Relaxed point defects in ZnTi3N2 (P63/mmc)

Each is one defect in a periodic cell, named by the atoms that it adds and removes. Nearby atoms may have rearranged, and its site needn't be the most stable one. Unless it was free, the lattice is the bulk crystal's, which may come from another functional.

O in place of one N atom (N35OTi54Zn18), relaxed in r2SCAN:
108
Lattice="-9.0709 0 0 4.5355 -7.8557 0 0 0 17.9776" pbc="T T T"
Ti -1.513 -7.853 0
Ti 1.517 -7.853 0
Ti -6.047 -5.235 0.001
Ti -3.019 -5.234 0.001
Ti 0.002 -5.237 -0.001
Ti -7.555 -2.617 -0.001
Ti -4.533 -2.621 0
Ti -1.511 -2.617 -0.001
Ti -9.069 -0.001 0.001
N -3.02 -6.983 1.256
N 0.002 -6.978 1.254
N 3.024 -6.983 1.256
N -4.533 -4.361 1.256
N -1.511 -4.364 1.255
N 1.516 -4.364 1.255
N -6.049 -1.746 1.255
N -3.018 -1.746 1.254
N 0.002 -1.742 1.255
Ti -4.533 -6.109 2.292
Ti -1.509 -6.109 2.312
Ti 1.513 -6.109 2.311
Ti -6.046 -3.49 2.311
Ti -3.021 -3.49 2.312
Ti 0.002 -3.49 2.292
Ti -7.557 -0.872 2.311
Ti -4.533 -0.872 2.284
Ti -1.51 -0.872 2.311
Zn -4.534 -7.818 4.492
Zn -6.014 -5.255 4.492
Zn -3.054 -5.255 4.492
Zn 0.003 -5.205 4.497
Zn -4.533 -2.571 4.492
Zn -1.482 -2.632 4.497
Zn 1.487 -2.633 4.496
Zn -6.005 -0.021 4.492
Zn -3.06 -0.021 4.492
Ti -4.533 -6.108 6.692
Ti -1.511 -6.115 6.67
Ti 1.517 -6.115 6.671
Ti -6.038 -3.488 6.67
Ti -3.028 -3.489 6.67
Ti 0.003 -3.49 6.705
Ti -7.552 -0.867 6.67
Ti -4.533 -0.871 6.71
Ti -1.513 -0.866 6.671
N -3.025 -6.98 7.744
N 0.002 -6.977 7.733
N 3.03 -6.979 7.745
N -4.533 -4.366 7.744
N -1.509 -4.363 7.734
N 1.514 -4.363 7.735
N -6.049 -1.747 7.733
N -3.017 -1.747 7.733
N 0.003 -1.744 7.735
Ti -1.518 -7.849 8.996
Ti 1.524 -7.849 8.998
Ti -2.985 -5.215 8.962
Ti 0.002 -5.24 8.994
Ti 2.99 -5.215 8.962
Ti -7.553 -2.615 8.995
Ti -4.533 -2.627 8.997
Ti -1.513 -2.615 8.994
Ti 0.003 -0.04 8.962
O -4.533 -6.109 10.23
N -1.514 -6.104 10.246
N 1.52 -6.103 10.246
N -6.047 -3.497 10.246
N -3.019 -3.497 10.246
N 0.002 -3.49 10.249
N -7.563 -0.87 10.246
N -4.533 -0.872 10.246
N -1.502 -0.869 10.246
Ti -2.999 -6.995 11.322
Ti 0.003 -6.981 11.291
Ti 3.003 -6.995 11.324
Ti -1.513 -4.365 11.299
Ti 1.516 -4.365 11.301
Ti -4.534 -4.337 11.322
Ti -6.046 -1.745 11.292
Ti -3.021 -1.744 11.291
Ti 0.002 -1.742 11.301
Zn -4.531 -7.839 13.487
Zn -6.03 -5.242 13.487
Zn -3.037 -5.245 13.486
Zn 0.001 -5.244 13.484
Zn -7.551 -2.614 13.484
Zn -4.532 -2.611 13.486
Zn -1.517 -2.614 13.484
Zn -6.039 -0.001 13.486
Zn -3.026 -0.001 13.486
Ti -3.021 -6.982 15.675
Ti 0.002 -6.982 15.676
Ti 3.025 -6.982 15.674
Ti -4.533 -4.362 15.675
Ti -1.511 -4.364 15.671
Ti 1.515 -4.364 15.671
Ti -6.045 -1.744 15.675
Ti -3.022 -1.744 15.676
Ti 0.002 -1.743 15.671
N -4.533 -6.109 16.724
N -1.51 -6.108 16.723
N 1.514 -6.108 16.723
N -6.045 -3.491 16.723
N -3.021 -3.491 16.723
N 0.002 -3.49 16.719
N -7.557 -0.872 16.723
N -4.534 -0.872 16.723
N -1.509 -0.872 16.723

B in place of one N atom (BN35Ti54Zn18), relaxed in r2SCAN:
108
Lattice="-9.0709 0 0 4.5355 -7.8557 0 0 0 17.9776" pbc="T T T"
Ti -4.532 -7.853 0
Ti -1.511 -7.852 0.005
Ti 1.517 -7.853 0.005
Ti -6.043 -5.236 0
Ti -3.022 -5.236 0
Ti 0.003 -5.237 0.007
Ti -7.555 -2.616 0.007
Ti -4.532 -2.62 0.005
Ti -1.51 -2.616 0.007
N -3.02 -6.981 1.256
N 0.003 -6.98 1.258
N 3.026 -6.981 1.256
N -4.532 -4.362 1.256
N -1.512 -4.364 1.26
N 1.518 -4.364 1.26
N -6.045 -1.745 1.258
N -3.02 -1.745 1.258
N 0.003 -1.741 1.26
Ti -4.532 -6.108 2.295
Ti -1.51 -6.109 2.31
Ti 1.516 -6.109 2.309
Ti -6.043 -3.49 2.31
Ti -3.022 -3.49 2.31
Ti 0.003 -3.49 2.298
Ti -7.556 -0.87 2.31
Ti -4.533 -0.871 2.301
Ti -1.509 -0.87 2.31
Zn -4.533 -7.822 4.493
Zn -6.017 -5.252 4.493
Zn -3.049 -5.252 4.493
Zn 0.002 -5.215 4.487
Zn -4.533 -2.593 4.492
Zn -1.492 -2.628 4.487
Zn 1.497 -2.627 4.486
Zn -6.024 -0.011 4.492
Zn -3.042 -0.01 4.492
Ti -4.533 -6.109 6.707
Ti -1.507 -6.107 6.669
Ti 1.511 -6.107 6.67
Ti -6.049 -3.489 6.67
Ti -3.019 -3.489 6.669
Ti 0.002 -3.49 6.669
Ti -7.558 -0.875 6.67
Ti -4.534 -0.872 6.683
Ti -1.509 -0.876 6.67
N -3.012 -6.987 7.726
N 0.002 -6.982 7.727
N 3.016 -6.988 7.725
N -4.534 -4.352 7.726
N -1.508 -4.362 7.722
N 1.512 -4.362 7.723
N -6.046 -1.745 7.727
N -3.022 -1.745 7.727
N 0.002 -1.746 7.723
Ti -1.51 -7.854 8.98
Ti -3.01 -5.229 8.982
Ti 0.002 -5.238 8.978
Ti 3.014 -5.229 8.982
Ti -7.557 -2.617 8.978
Ti -4.533 -2.618 8.98
Ti -1.511 -2.617 8.978
Ti -3.022 0.001 8.981
Ti 0.002 -0.013 8.982
N -1.498 -6.112 10.24
N 1.501 -6.111 10.24
N -6.049 -3.479 10.24
N -3.019 -3.479 10.24
N 0.002 -3.49 10.24
N -7.55 -0.881 10.24
N -4.533 -0.872 10.234
N -1.518 -0.882 10.24
B -4.534 -6.109 10.288
Ti -2.967 -7.014 11.337
Ti 0.002 -6.99 11.295
Ti 2.969 -7.014 11.333
Ti -1.513 -4.365 11.281
Ti 1.517 -4.365 11.284
Ti -4.534 -4.3 11.337
Ti -6.038 -1.741 11.292
Ti -3.029 -1.741 11.295
Ti 0.002 -1.741 11.284
Zn -2.972 -5.206 13.496
Zn -0.003 -5.231 13.483
Zn 2.981 -5.22 13.495
Zn -7.552 -2.614 13.483
Zn -4.538 -2.56 13.503
Zn -1.507 -2.624 13.484
Zn -5.997 -0.031 13.503
Zn -3.063 -0.022 13.503
Zn -0.007 -0.046 13.495
Ti -3.02 -6.982 15.665
Ti 0.003 -6.979 15.683
Ti 3.025 -6.982 15.669
Ti -4.533 -4.361 15.665
Ti -1.506 -4.361 15.69
Ti 1.512 -4.361 15.686
Ti -6.046 -1.745 15.686
Ti -3.019 -1.745 15.683
Ti 0.003 -1.748 15.687
N -4.532 -6.108 16.713
N -1.511 -6.109 16.727
N 1.517 -6.109 16.727
N -6.042 -3.492 16.727
N -3.023 -3.491 16.727
N 0.003 -3.49 16.734
N -7.557 -0.869 16.727
N -4.532 -0.871 16.732
N -1.508 -0.869 16.727

S in place of one N atom (N35STi54Zn18), relaxed in r2SCAN:
108
Lattice="-9.0709 0 0 4.5355 -7.8557 0 0 0 17.9776" pbc="T T T"
Ti -1.515 -7.848 0.011
Ti 1.522 -7.85 0.012
Ti 0.005 -5.238 0.012
Ti -7.553 -2.615 0.011
Ti -4.531 -2.625 0.011
Ti -1.51 -2.614 0.012
N -3.02 -6.98 1.256
N 0.004 -6.976 1.259
N 3.029 -6.98 1.256
N -4.531 -4.362 1.256
N -1.513 -4.365 1.26
N 1.521 -4.365 1.259
N -6.047 -1.746 1.259
N -3.016 -1.746 1.259
N 0.004 -1.737 1.259
Ti -4.531 -6.108 2.286
Ti -1.509 -6.108 2.314
Ti 1.517 -6.108 2.313
Ti -6.042 -3.49 2.314
Ti -3.021 -3.49 2.314
Ti 0.004 -3.489 2.287
Ti -7.555 -0.869 2.313
Ti -4.531 -0.87 2.285
Ti -1.507 -0.87 2.314
Zn -4.533 -7.801 4.483
Zn -6 -5.264 4.483
Zn -3.068 -5.262 4.483
Zn 0.004 -5.196 4.476
Zn -4.534 -2.566 4.478
Zn -1.475 -2.638 4.476
Zn 1.48 -2.636 4.476
Zn -6.002 -0.027 4.478
Zn -3.064 -0.022 4.479
Ti -1.507 -6.114 6.635
Ti 1.508 -6.113 6.638
Ti -6.045 -3.485 6.636
Ti -3.025 -3.485 6.635
Ti -7.553 -0.874 6.637
Ti -1.517 -0.874 6.637
Ti -4.534 -6.109 6.695
Ti 0.001 -3.491 6.668
Ti -4.534 -0.872 6.685
N -3.01 -6.99 7.716
N 0 -6.98 7.711
N 3.011 -6.99 7.714
N -1.504 -4.36 7.697
N 1.506 -4.359 7.698
N -4.535 -4.348 7.716
N 0.001 -1.753 7.698
N -6.049 -1.747 7.712
N -3.021 -1.747 7.711
Ti -2.951 -5.195 8.936
Ti 2.953 -5.194 8.939
Ti 0.002 -0.083 8.939
Ti -1.518 -7.851 8.97
Ti 1.517 -7.853 8.968
Ti 0.001 -5.245 8.97
Ti -7.552 -2.614 8.972
Ti -4.535 -2.626 8.97
Ti -1.518 -2.614 8.97
N -1.49 -6.106 10.232
N 1.489 -6.103 10.231
N -6.062 -3.475 10.232
N -3.009 -3.475 10.233
N 0.001 -3.491 10.23
N -7.552 -0.893 10.232
N -4.535 -0.872 10.22
N -1.517 -0.896 10.231
S -4.532 -6.108 10.394
Ti 0.001 -6.994 11.289
Ti -1.507 -4.362 11.28
Ti 1.508 -4.361 11.287
Ti 0.001 -1.751 11.287
Ti -6.037 -1.74 11.286
Ti -3.033 -1.739 11.289
Ti -2.838 -7.092 11.442
Ti 2.837 -7.09 11.427
Ti -4.537 -4.149 11.443
Zn -2.951 -5.197 13.512
Zn -0.009 -5.241 13.488
Zn 2.961 -5.227 13.512
Zn -7.534 -2.605 13.488
Zn -1.522 -2.624 13.488
Zn -4.537 -2.488 13.542
Zn -5.937 -0.066 13.542
Zn -3.109 -0.05 13.542
Zn -0.021 -0.057 13.512
Ti -3.016 -6.983 15.654
Ti 0.004 -6.978 15.706
Ti 3.024 -6.983 15.665
Ti -4.532 -4.358 15.653
Ti -1.503 -4.359 15.7
Ti 1.511 -4.359 15.694
Ti -6.044 -1.744 15.71
Ti -3.018 -1.744 15.706
Ti 0.004 -1.749 15.693
N -4.53 -6.107 16.708
N -1.515 -6.109 16.733
N 1.522 -6.107 16.735
N -6.039 -3.496 16.732
N -3.024 -3.495 16.733
N 0.005 -3.489 16.739
N -7.559 -0.864 16.733
N -4.531 -0.87 16.75
N -1.504 -0.866 16.735
Ti -4.53 -7.852 17.976
Ti -6.041 -5.234 17.976
Ti -3.022 -5.236 17.976

C in place of one N atom (CN35Ti54Zn18), relaxed in r2SCAN:
108
Lattice="-9.0709 0 0 4.5355 -7.8557 0 0 0 17.9776" pbc="T T T"
Ti -3.024 -5.237 0
Ti 0 -5.238 0.003
Ti 3.024 -5.237 0
Ti -4.535 -2.619 0.002
Ti -1.512 -2.618 0.003
Ti 1.512 -2.618 0.003
Ti -6.048 0 0.002
Ti -3.023 0 0.002
Ti 0 0.001 0
N -3.023 -6.983 1.255
N 0 -6.983 1.257
N 3.023 -6.983 1.255
N -4.535 -4.364 1.255
N -1.513 -4.365 1.257
N 1.513 -4.365 1.257
N -6.047 -1.746 1.257
N -3.024 -1.746 1.257
N 0 -1.745 1.257
Ti -4.535 -6.11 2.302
Ti -1.513 -6.11 2.305
Ti 1.513 -6.11 2.305
Ti -6.047 -3.492 2.305
Ti -3.024 -3.492 2.305
Ti 0 -3.491 2.305
Ti -7.559 -0.872 2.305
Ti -4.535 -0.873 2.305
Ti -1.512 -0.872 2.305
Zn -4.535 -7.849 4.494
Zn -6.041 -5.241 4.494
Zn -3.03 -5.241 4.494
Zn 0 -5.236 4.49
Zn -4.535 -2.616 4.493
Zn -1.511 -2.619 4.49
Zn 1.511 -2.619 4.49
Zn -6.045 -0.001 4.493
Zn -3.026 -0.001 4.493
Ti -4.535 -6.11 6.692
Ti -1.511 -6.108 6.68
Ti 1.511 -6.108 6.68
Ti -6.049 -3.491 6.68
Ti -3.022 -3.491 6.68
Ti 0 -3.491 6.673
Ti -7.56 -0.875 6.68
Ti -4.535 -0.873 6.68
Ti -1.511 -0.875 6.68
N -3.019 -6.986 7.728
N 0 -6.983 7.73
N 3.019 -6.986 7.728
N -4.535 -4.359 7.728
N -1.51 -4.363 7.728
N 1.51 -4.363 7.728
N -6.047 -1.746 7.73
N -3.024 -1.746 7.73
N 0 -1.747 7.728
Ti -4.535 -7.853 8.99
Ti -6.045 -5.238 8.99
Ti -3.026 -5.238 8.99
Ti 0 -5.236 8.983
Ti -4.535 -2.617 8.985
Ti -1.511 -2.619 8.983
Ti 1.511 -2.619 8.983
Ti -6.046 -0.001 8.985
Ti -3.025 -0.001 8.985
N -1.507 -6.112 10.242
N 1.507 -6.112 10.242
N -6.048 -3.486 10.242
N -3.023 -3.486 10.242
N 0 -3.491 10.241
N -7.555 -0.876 10.242
N -4.535 -0.873 10.24
N -1.516 -0.876 10.242
C -4.535 -6.11 10.259
Ti -3.009 -6.991 11.306
Ti 0 -6.986 11.293
Ti 3.009 -6.991 11.306
Ti -1.512 -4.364 11.289
Ti 1.512 -4.364 11.289
Ti -4.535 -4.348 11.306
Ti -6.045 -1.744 11.293
Ti -3.026 -1.744 11.293
Ti 0 -1.746 11.289
Zn -3.006 -5.227 13.489
Zn 0 -5.235 13.483
Zn 3.006 -5.227 13.489
Zn -4.535 -2.601 13.491
Zn -1.51 -2.619 13.483
Zn 1.51 -2.619 13.483
Zn -6.032 -0.009 13.491
Zn -3.039 -0.009 13.491
Zn 0 -0.02 13.489
Ti -3.023 -6.983 15.67
Ti 0 -6.982 15.677
Ti 3.023 -6.983 15.67
Ti -4.535 -4.364 15.67
Ti -1.51 -4.363 15.679
Ti 1.51 -4.363 15.679
Ti -6.048 -1.746 15.677
Ti -3.023 -1.746 15.677
Ti 0 -1.747 15.679
N -4.535 -6.11 16.718
N -1.513 -6.11 16.724
N 1.513 -6.11 16.724
N -6.047 -3.492 16.724
N -3.024 -3.492 16.724
N 0 -3.491 16.728
N -7.559 -0.872 16.724
N -4.535 -0.873 16.726
N -1.512 -0.872 16.724

P in place of one N atom (N35PTi54Zn18), relaxed in r2SCAN:
108
Lattice="-9.0709 0 0 4.5355 -7.8557 0 0 0 17.9776" pbc="T T T"
Ti -1.519 -7.852 0.011
Ti 1.519 -7.852 0.011
Ti 0 -5.239 0.012
Ti -7.557 -2.618 0.012
Ti -4.535 -2.626 0.011
Ti -1.514 -2.618 0.012
N -3.025 -6.982 1.255
N 0 -6.979 1.26
N 3.025 -6.982 1.255
N -4.535 -4.365 1.255
N -1.517 -4.367 1.26
N 1.517 -4.367 1.26
N -6.05 -1.747 1.26
N -3.021 -1.747 1.26
N 0 -1.739 1.26
Ti -4.535 -6.11 2.287
Ti -1.514 -6.11 2.312
Ti 1.514 -6.11 2.312
Ti -6.046 -3.493 2.312
Ti -3.025 -3.493 2.312
Ti 0 -3.491 2.288
Ti -7.559 -0.871 2.312
Ti -4.535 -0.873 2.291
Ti -1.511 -0.871 2.312
Zn -4.535 -7.809 4.485
Zn -6.006 -5.261 4.485
Zn -3.064 -5.261 4.485
Zn 0 -5.206 4.474
Zn -4.535 -2.583 4.478
Zn -1.485 -2.634 4.474
Zn 1.485 -2.634 4.474
Zn -6.017 -0.018 4.478
Zn -3.054 -0.018 4.478
Ti -1.507 -6.111 6.638
Ti 1.507 -6.111 6.638
Ti -6.049 -3.487 6.638
Ti -3.022 -3.487 6.638
Ti -7.556 -0.877 6.638
Ti -1.515 -0.877 6.638
Ti -4.535 -6.11 6.706
Ti 0 -3.491 6.659
Ti -4.535 -0.873 6.673
N -3.006 -6.993 7.709
N 0 -6.982 7.708
N 3.006 -6.993 7.709
N -1.505 -4.36 7.695
N 1.505 -4.36 7.695
N -4.535 -4.343 7.709
N 0 -1.753 7.695
N -6.048 -1.746 7.708
N -3.023 -1.746 7.708
Ti -2.963 -5.202 8.953
Ti 0 -5.246 8.967
Ti 2.963 -5.202 8.953
Ti -7.552 -2.614 8.967
Ti -4.535 -2.62 8.962
Ti -1.519 -2.614 8.967
Ti 0 -0.07 8.953
Ti -6.048 0.001 8.962
Ti -3.023 0.001 8.962
N -1.481 -6.109 10.229
N 1.481 -6.109 10.229
N -6.064 -3.465 10.229
N -3.007 -3.465 10.229
N 0 -3.491 10.229
N -7.545 -0.901 10.229
N -4.535 -0.873 10.215
N -1.526 -0.901 10.229
P -4.535 -6.11 10.429
Ti 0 -6.999 11.29
Ti -1.509 -4.363 11.279
Ti 1.509 -4.363 11.279
Ti -6.033 -1.738 11.29
Ti -3.038 -1.738 11.29
Ti 0 -1.749 11.279
Ti -2.821 -7.1 11.426
Ti 2.821 -7.1 11.426
Ti -4.535 -4.13 11.426
Zn -2.956 -5.198 13.507
Zn 0 -5.248 13.486
Zn 2.956 -5.198 13.507
Zn -7.549 -2.613 13.486
Zn -1.522 -2.613 13.486
Zn -4.535 -2.493 13.547
Zn -5.939 -0.063 13.547
Zn -3.132 -0.063 13.547
Zn 0 -0.078 13.507
Ti -3.021 -6.984 15.653
Ti 0 -6.98 15.708
Ti 3.021 -6.984 15.653
Ti -4.535 -4.361 15.653
Ti -1.506 -4.361 15.697
Ti 1.506 -4.361 15.697
Ti 0 -1.753 15.697
Ti -6.05 -1.747 15.708
Ti -3.021 -1.747 15.708
N -4.535 -6.11 16.705
N -1.52 -6.11 16.732
N 1.52 -6.11 16.732
N -6.043 -3.498 16.732
N -3.028 -3.498 16.732
N 0 -3.491 16.742
N -7.563 -0.866 16.732
N -4.535 -0.873 16.75
N -1.508 -0.866 16.732
Ti -4.535 -7.853 17.974
Ti -6.045 -5.239 17.974
Ti -3.026 -5.239 17.974

F in place of one N atom (FN35Ti54Zn18), relaxed in r2SCAN:
108
Lattice="-9.0709 0 0 4.5355 -7.8557 0 0 0 17.9776" pbc="T T T"
Ti -1.521 -7.851 0.006
Ti 1.521 -7.851 0.006
Ti -3.021 -5.235 0.001
Ti 0 -5.24 0.002
Ti 3.021 -5.235 0.001
Ti -7.556 -2.617 0.002
Ti -4.535 -2.629 0.006
Ti -1.515 -2.617 0.002
Ti 0 -0.003 0.001
N -3.022 -6.984 1.256
N 0 -6.974 1.254
N 3.022 -6.984 1.256
N -4.535 -4.363 1.256
N -1.517 -4.367 1.257
N 1.517 -4.367 1.257
N -6.055 -1.75 1.254
N -3.016 -1.75 1.254
N 0 -1.739 1.257
Ti -4.535 -6.11 2.276
Ti -1.511 -6.11 2.318
Ti 1.511 -6.11 2.318
Ti -6.047 -3.49 2.318
Ti -3.024 -3.49 2.318
Ti 0 -3.491 2.276
Ti -7.558 -0.873 2.318
Ti -4.535 -0.873 2.263
Ti -1.513 -0.873 2.318
Zn -4.535 -7.782 4.482
Zn -5.984 -5.274 4.482
Zn -3.087 -5.274 4.482
Zn 0 -5.187 4.483
Zn -1.469 -2.643 4.483
Zn 1.469 -2.643 4.483
Zn -4.535 -2.525 4.477
Zn -5.966 -0.047 4.477
Zn -3.105 -0.047 4.477
Ti -1.515 -6.127 6.626
Ti 1.515 -6.127 6.626
Ti -6.031 -3.485 6.626
Ti -3.04 -3.485 6.626
Ti -7.546 -0.861 6.626
Ti -1.525 -0.861 6.626
Ti -4.535 -6.11 6.696
Ti 0 -3.491 6.69
Ti -4.535 -0.873 6.731
N 0 -6.975 7.725
N -1.506 -4.361 7.712
N 1.506 -4.361 7.712
N 0 -1.753 7.712
N -6.054 -1.749 7.725
N -3.017 -1.749 7.725
N -3.03 -6.979 7.764
N 3.03 -6.979 7.764
N -4.535 -4.371 7.764
Ti -2.915 -5.175 8.871
Ti 2.915 -5.175 8.871
Ti 0 -0.125 8.871
Ti -1.544 -7.837 9.003
Ti 1.544 -7.837 9.003
Ti 0 -5.251 8.993
Ti -4.535 -2.655 9.003
Ti -7.547 -2.612 8.993
Ti -1.524 -2.612 8.993
F -4.535 -6.11 10.199
N -1.545 -6.102 10.231
N 1.545 -6.102 10.231
N -6.038 -3.524 10.231
N -3.033 -3.524 10.231
N 0 -3.491 10.237
N -4.535 -0.873 10.229
N -7.583 -0.848 10.231
N -1.488 -0.848 10.231
Ti 0 -6.998 11.294
Ti -1.527 -4.373 11.286
Ti 1.527 -4.373 11.286
Ti -6.034 -1.738 11.294
Ti -3.037 -1.738 11.294
Ti 0 -1.728 11.286
Ti -2.897 -7.056 11.468
Ti 2.897 -7.056 11.468
Ti -4.535 -4.218 11.468
Zn 0 -5.265 13.478
Zn -3.017 -5.233 13.514
Zn 3.017 -5.233 13.514
Zn -7.535 -2.604 13.478
Zn -1.536 -2.604 13.478
Zn -4.535 -2.524 13.527
Zn -5.965 -0.047 13.527
Zn -3.106 -0.047 13.527
Zn 0 -0.008 13.514
Ti -3.018 -6.986 15.67
Ti 0 -6.983 15.698
Ti 3.018 -6.986 15.67
Ti -4.535 -4.358 15.67
Ti -1.51 -4.363 15.679
Ti 1.51 -4.363 15.679
Ti -6.047 -1.745 15.698
Ti -3.024 -1.745 15.698
Ti 0 -1.747 15.679
N -4.535 -6.11 16.711
N -1.516 -6.109 16.729
N 1.516 -6.109 16.729
N -6.047 -3.495 16.729
N -3.024 -3.495 16.729
N 0 -3.491 16.725
N -7.562 -0.87 16.729
N -4.535 -0.873 16.743
N -1.509 -0.87 16.729

As in place of one N atom (AsN35Ti54Zn18), relaxed in r2SCAN:
108
Lattice="-9.0709 0 0 4.5355 -7.8557 0 0 0 17.9776" pbc="T T T"
Ti -1.514 -7.85 0.015
Ti 1.515 -7.84 0.015
Ti 0.009 -5.246 0.018
Ti -7.561 -2.607 0.014
Ti -4.527 -2.638 0.011
Ti -1.509 -2.617 0.014
Ti -9.063 -0.007 0
N -3.024 -6.987 1.257
N 0.009 -6.975 1.26
N 3.023 -6.976 1.257
N -4.526 -4.362 1.253
N -1.52 -4.362 1.262
N 1.52 -4.373 1.262
N -3.019 -1.754 1.261
N -6.052 -1.743 1.26
N 0.009 -1.736 1.259
Ti -4.533 -6.106 2.276
Ti -1.51 -6.11 2.292
Ti -6.041 -3.492 2.291
Ti 0.003 -3.488 2.279
Ti -7.558 -0.871 2.349
Ti -4.532 -0.87 2.278
Ti -1.507 -0.871 2.29
Ti 1.515 -6.11 2.354
Ti -3.023 -3.492 2.352
Zn -1.394 -7.811 4.475
Zn 4.429 -7.76 4.482
Zn -3.043 -5.378 4.481
Zn -5.915 -5.187 4.481
Zn -0.108 -5.159 4.468
Zn 1.513 -2.741 4.469
Zn -1.404 -2.558 4.47
Zn -4.639 -2.532 4.473
Zn -3.034 -0.142 4.476
Ti -1.503 -6.114 6.643
Ti 1.506 -6.112 6.58
Ti -6.041 -3.482 6.646
Ti -3.026 -3.483 6.584
Ti -7.558 -0.872 6.592
Ti -4.534 -6.107 6.713
Ti 0.002 -3.485 6.66
Ti -4.534 -0.871 6.689
Ti -1.512 -0.872 6.653
N -3.006 -6.996 7.714
N 0.007 -6.977 7.702
N 3.002 -6.986 7.713
N -1.503 -4.35 7.678
N 1.5 -4.361 7.678
N -4.528 -4.339 7.719
N -3.023 -1.754 7.704
N 0.008 -1.754 7.689
N -6.051 -1.744 7.704
Ti -2.94 -5.169 8.913
Ti 2.935 -5.183 8.913
Ti 0.009 -0.095 8.934
Ti -1.512 -7.852 8.957
Ti 1.509 -7.843 8.957
Ti 0.006 -5.255 8.962
Ti -7.557 -2.604 8.961
Ti -4.529 -2.644 8.977
Ti -1.515 -2.611 8.961
N -1.473 -6.109 10.217
N 1.476 -6.109 10.215
N -6.052 -3.471 10.229
N -3.017 -3.471 10.228
N 0.002 -3.487 10.224
N -7.553 -0.907 10.223
N -4.534 -0.867 10.208
N -1.515 -0.908 10.225
As -4.534 -6.067 10.475
Ti 0.003 -7.003 11.335
Ti -1.516 -4.363 11.254
Ti 1.518 -4.364 11.254
Ti 0.002 -1.755 11.318
Ti -6.027 -1.737 11.269
Ti -3.042 -1.738 11.268
Ti -2.768 -7.137 11.422
Ti 2.77 -7.134 11.422
Ti -4.534 -4.064 11.607
Zn -4.536 -7.804 13.509
Zn -2.77 -5.348 13.52
Zn 2.78 -5.342 13.52
Zn 0.001 -5.088 13.485
Zn -7.398 -2.696 13.485
Zn -1.665 -2.689 13.485
Zn -4.534 -2.278 13.561
Zn -6.024 -0.08 13.57
Zn -3.034 -0.09 13.57
Ti -4.531 -4.361 15.583
Ti -3.019 -6.987 15.685
Ti 0.004 -6.974 15.671
Ti 3.025 -6.985 15.685
Ti -1.504 -4.36 15.723
Ti 1.51 -4.362 15.724
Ti 0.004 -1.755 15.651
Ti -6.046 -1.743 15.735
Ti -3.019 -1.745 15.736
N -4.532 -6.098 16.707
N -1.511 -6.112 16.744
N 1.518 -6.112 16.746
N -6.029 -3.503 16.729
N -3.035 -3.503 16.731
N 0.003 -3.483 16.746
N -7.567 -0.872 16.74
N -1.498 -0.872 16.738
N -4.532 -0.862 16.76
Ti -6.037 -5.236 17.975
Ti -3.033 -5.227 17.975

Cl in place of one N atom (ClN35Ti54Zn18, net moment 1.4 μB), relaxed in r2SCAN:
108
Lattice="-9.0709 0 0 4.5355 -7.8557 0 0 0 17.9776" pbc="T T T"
Ti -1.533 -7.836 0.004
Ti 0.01 -5.229 0.012
Ti 3.011 -5.223 0.006
Ti -4.523 -2.617 0.01
Ti -1.524 -2.604 0.011
Ti 1.517 -2.635 0.011
Ti -3.012 -0.014 0.011
N -3.018 -6.978 1.25
N -0.006 -6.975 1.255
N 3.029 -6.987 1.257
N -4.537 -4.363 1.257
N -1.514 -4.371 1.26
N 1.521 -4.362 1.258
N -6.05 -1.75 1.255
N -3.013 -1.743 1.252
N -0.003 -1.738 1.261
Ti -4.53 -6.111 2.279
Ti -1.513 -6.111 2.34
Ti 1.513 -6.107 2.293
Ti -6.047 -3.492 2.337
Ti -3.022 -3.486 2.297
Ti 0.005 -3.492 2.288
Ti -7.556 -0.869 2.295
Ti -4.53 -0.873 2.272
Ti -1.514 -0.873 2.344
Zn -4.449 -7.785 4.475
Zn 1.39 -7.815 4.473
Zn 3.05 -5.354 4.477
Zn -3.132 -5.188 4.475
Zn 0.073 -5.205 4.472
Zn -1.502 -2.715 4.469
Zn 1.448 -2.565 4.472
Zn -4.466 -2.533 4.473
Zn -6.006 -0.116 4.472
Ti -1.512 -6.126 6.595
Ti 1.517 -6.12 6.648
Ti -6.031 -3.49 6.603
Ti -3.026 -3.478 6.632
Ti 0.011 -3.495 6.647
Ti -7.541 -0.864 6.639
Ti -1.519 -0.869 6.583
Ti -4.534 -6.108 6.682
Ti -4.534 -0.871 6.707
N -3.018 -6.979 7.734
N -0.01 -6.974 7.718
N 3.017 -6.986 7.737
N -4.54 -4.353 7.738
N -1.479 -4.353 7.679
N 1.512 -4.356 7.702
N 0 -1.775 7.679
N -6.051 -1.748 7.719
N -3.016 -1.74 7.711
Ti -2.912 -5.169 8.828
Ti -0.01 -0.127 8.827
Ti 2.915 -5.166 8.909
Ti -1.557 -7.822 9.004
Ti 0.014 -5.232 8.967
Ti -4.528 -2.623 8.982
Ti -1.525 -2.603 8.973
Ti 1.521 -2.636 8.968
Ti -3.01 -0.008 8.982
N -1.541 -6.104 10.231
N 1.502 -6.078 10.222
N -6.077 -3.493 10.221
N -3.011 -3.481 10.209
N 0.009 -3.493 10.215
N -4.53 -0.873 10.218
N -1.513 -0.885 10.207
N -7.576 -0.848 10.232
Cl -4.389 -6.192 10.402
Ti -1.521 -4.372 11.241
Ti 0.003 -1.73 11.241
Ti -0.01 -6.998 11.264
Ti -6.036 -1.726 11.265
Ti 2.818 -7.081 11.399
Ti 1.509 -4.359 11.377
Ti -4.553 -4.133 11.399
Ti -3.051 -1.726 11.407
Ti -2.788 -7.117 11.831
Zn -5.836 -5.358 13.511
Zn -0.29 -5.411 13.486
Zn -3.016 -4.805 13.527
Zn -1.227 -2.781 13.484
Zn -7.552 -2.27 13.486
Zn -0.366 -0.216 13.527
Zn 1.481 -7.61 13.558
Zn -4.755 -2.709 13.558
Zn -5.589 -0.262 13.558
Ti -3.018 -6.983 15.508
Ti 1.509 -4.359 15.589
Ti -3.022 -1.743 15.595
Ti 0 -6.979 15.748
Ti 3.025 -6.98 15.723
Ti -4.536 -4.363 15.722
Ti -1.509 -4.363 15.735
Ti -6.047 -1.744 15.747
Ti 0.002 -1.745 15.735
N -4.515 -6.119 16.721
N -1.534 -6.118 16.733
N 1.516 -6.091 16.738
N -6.059 -3.5 16.739
N -3.023 -3.477 16.743
N 0.015 -3.497 16.739
N -1.522 -0.876 16.744
N -7.56 -0.846 16.732
N -4.519 -0.88 16.753
Ti -4.52 -7.845 17.975
Ti -3.019 -5.258 17.975
